Relaxed surfaces of AsPSe3 (Pnn2)

Miller indices refer to the conventional cell with roughly a = 11.8 Å, b = 10.3 Å, c = 4.4 Å. A slab's termination, or an adsorbate's site, needn't be the most stable one. Unless it was free, the lattice is the bulk crystal's, which may come from another functional.

A (010) slab (8 As, 8 P and 24 Se atoms), relaxed in r2SCAN+D4:
40
Lattice="4.4135 0 0 0 11.7885 0 0 0 32.1646" pbc="T T F"
Se 1.805 1.905 7.004
Se 1.899 7.126 7.065
P 0.406 0.308 7.83
As 0.34 8.817 7.836
Se 3.902 4.597 7.97
Se 1.715 10.508 8.896
P 2.609 6.185 9.016
As 2.522 2.919 9.063
Se 4.102 1.237 9.785
Se 4.046 7.754 9.876
Se 4.214 4.071 12.026
Se 4.266 10.523 12.256
P 2.779 5.622 12.906
As 2.67 8.874 13.015
Se 1.853 1.279 13.054
Se 4.067 7.172 14.037
As 0.46 2.982 14.08
P 0.567 11.512 14.181
Se 2.053 4.639 14.831
Se 2.011 9.966 15.067
Se 2.011 1.822 17.097
Se 2.053 7.15 17.334
P 0.567 0.277 17.983
Se 4.067 4.616 18.128
As 0.46 8.806 18.085
As 2.67 2.915 19.149
Se 1.853 10.51 19.111
P 2.779 6.167 19.259
Se 4.266 1.265 19.908
Se 4.214 7.718 20.139
Se 4.046 4.034 22.288
Se 4.102 10.551 22.379
P 2.609 5.603 23.148
As 2.522 8.87 23.102
Se 1.715 1.28 23.269
Se 3.902 7.192 24.194
As 0.34 2.972 24.329
P 0.406 11.48 24.334
Se 1.899 4.662 25.099
Se 1.805 9.883 25.16
